Relaxed surfaces of Rh3O6Cs (Cmcm)

Miller indices refer to the conventional cell with roughly a = 9.2 Å, b = 5.3 Å, c = 13.9 Å. A slab's termination, or an adsorbate's site, needn't be the most stable one. Unless it was free, the lattice is the bulk crystal's, which may come from another functional.

A (001) slab with O added as an adsorbate (4 Cs, 25 O and 12 Rh atoms), relaxed in RPBE with the first 33 atoms held:
41
Lattice="5.3998 0 0 0 9.3472 0 0 0 30.8194" pbc="T T F"
Cs 1.818 0 7.33
O 3.613 0 9.589
O 0.905 1.549 9.579
O 3.594 3.106 9.593
O 0.888 4.674 9.601
O 3.594 6.241 9.593
O 0.905 7.799 9.579
Rh 5.394 3.116 10.531
Rh 2.693 4.674 10.519
Rh 5.394 6.232 10.531
Rh 0.005 0 10.581
Rh 2.705 1.567 10.57
Rh 2.705 7.78 10.57
O 1.804 0 11.522
O 4.504 1.565 11.53
O 1.793 3.126 11.51
O 4.497 4.674 11.494
O 1.793 6.221 11.51
O 4.504 7.782 11.53
Cs 0.892 4.674 14.141
Cs 3.592 0 14.179
O 1.797 0 16.825
O 4.493 1.547 16.809
O 1.804 3.108 16.789
O 4.504 4.674 16.797
O 1.804 6.239 16.789
O 4.493 7.8 16.809
Rh 0.006 3.106 17.749
Rh 2.705 4.674 17.739
Rh 0.006 6.241 17.749
Rh 5.393 0 17.801
Rh 2.694 1.558 17.788
Rh 2.694 7.789 17.788
O 0.919 1.594 18.685
O 3.596 3.127 18.744
O 0.91 4.674 18.731
O 3.596 6.221 18.744
O 0.919 7.754 18.685
O 3.071 0 19.126
O 4.388 0 19.567
Cs 4.527 4.674 21.007

A (001) slab with O added as an adsorbate (4 Cs, 25 O and 12 Rh atoms), relaxed in RPBE with the first 33 atoms held:
41
Lattice="5.3998 0 0 0 9.3472 0 0 0 30.8194" pbc="T T F"
Cs 1.818 0 7.33
O 3.613 0 9.589
O 0.905 1.549 9.579
O 3.594 3.106 9.593
O 0.888 4.674 9.601
O 3.594 6.241 9.593
O 0.905 7.799 9.579
Rh 5.394 3.116 10.531
Rh 2.693 4.674 10.519
Rh 5.394 6.232 10.531
Rh 0.005 0 10.581
Rh 2.705 1.567 10.57
Rh 2.705 7.78 10.57
O 1.804 0 11.522
O 4.504 1.565 11.53
O 1.793 3.126 11.51
O 4.497 4.674 11.494
O 1.793 6.221 11.51
O 4.504 7.782 11.53
Cs 0.892 4.674 14.141
Cs 3.592 0 14.179
O 1.797 0 16.825
O 4.493 1.547 16.809
O 1.804 3.108 16.789
O 4.504 4.674 16.797
O 1.804 6.239 16.789
O 4.493 7.8 16.809
Rh 0.006 3.106 17.749
Rh 2.705 4.674 17.739
Rh 0.006 6.241 17.749
Rh 5.393 0 17.801
Rh 2.694 1.558 17.788
Rh 2.694 7.789 17.788
O 3.587 0 18.717
O 0.888 1.564 18.703
O 3.61 3.124 18.711
O 3.61 6.223 18.712
O 0.888 7.783 18.703
O 0.917 4.674 18.815
O 0.922 4.674 20.222
Cs 3.622 4.678 21.354

A (001) slab with Cl added as an adsorbate (1 Cl, 4 Cs, 24 O and 12 Rh atoms), relaxed in RPBE with the first 33 atoms held:
41
Lattice="5.3998 0 0 0 9.3472 0 0 0 30.8194" pbc="T T F"
Cs 1.818 0 7.33
O 3.613 0 9.589
O 0.905 1.549 9.579
O 3.594 3.106 9.593
O 0.888 4.674 9.601
O 3.594 6.241 9.593
O 0.905 7.799 9.579
Rh 5.394 3.116 10.531
Rh 2.693 4.674 10.519
Rh 5.394 6.232 10.531
Rh 0.005 0 10.581
Rh 2.705 1.567 10.57
Rh 2.705 7.78 10.57
O 1.804 0 11.522
O 4.504 1.565 11.53
O 1.793 3.126 11.51
O 4.497 4.674 11.494
O 1.793 6.221 11.51
O 4.504 7.782 11.53
Cs 0.892 4.674 14.141
Cs 3.592 0 14.179
O 1.797 0 16.825
O 4.493 1.547 16.809
O 1.804 3.108 16.789
O 4.504 4.674 16.797
O 1.804 6.239 16.789
O 4.493 7.8 16.809
Rh 0.006 3.106 17.749
Rh 2.705 4.674 17.739
Rh 0.006 6.241 17.749
Rh 5.393 0 17.801
Rh 2.694 1.558 17.788
Rh 2.694 7.789 17.788
O 3.589 0 18.701
O 0.895 1.566 18.703
O 3.607 3.128 18.689
O 0.904 4.674 18.675
O 3.608 6.22 18.696
O 0.895 7.781 18.707
Cs 4.68 4.891 21.882
Cl 1.982 4.667 23.665

A (001) slab (4 Cs, 24 O and 12 Rh atoms), relaxed in RPBE with the first 33 atoms held:
40
Lattice="5.3998 0 0 0 9.3472 0 0 0 30.8194" pbc="T T F"
Cs 1.818 0 7.33
O 3.613 0 9.589
O 0.905 1.549 9.579
O 3.594 3.106 9.593
O 0.888 4.674 9.601
O 3.594 6.241 9.593
O 0.905 7.799 9.579
Rh 5.394 3.116 10.531
Rh 2.693 4.674 10.519
Rh 5.394 6.232 10.531
Rh 0.005 0 10.581
Rh 2.705 1.567 10.57
Rh 2.705 7.78 10.57
O 1.804 0 11.522
O 4.504 1.565 11.53
O 1.793 3.126 11.51
O 4.497 4.674 11.494
O 1.793 6.221 11.51
O 4.504 7.782 11.53
Cs 0.892 4.674 14.141
Cs 3.592 0 14.179
O 1.797 0 16.825
O 4.493 1.547 16.809
O 1.804 3.108 16.789
O 4.504 4.674 16.797
O 1.804 6.239 16.789
O 4.493 7.8 16.809
Rh 0.006 3.106 17.749
Rh 2.705 4.674 17.739
Rh 0.006 6.241 17.749
Rh 5.393 0 17.801
Rh 2.694 1.558 17.788
Rh 2.694 7.789 17.788
O 3.587 0 18.717
O 0.894 1.568 18.725
O 3.605 3.126 18.743
O 0.913 4.674 18.728
O 3.605 6.222 18.739
O 0.894 7.779 18.728
Cs 4.526 4.668 20.988
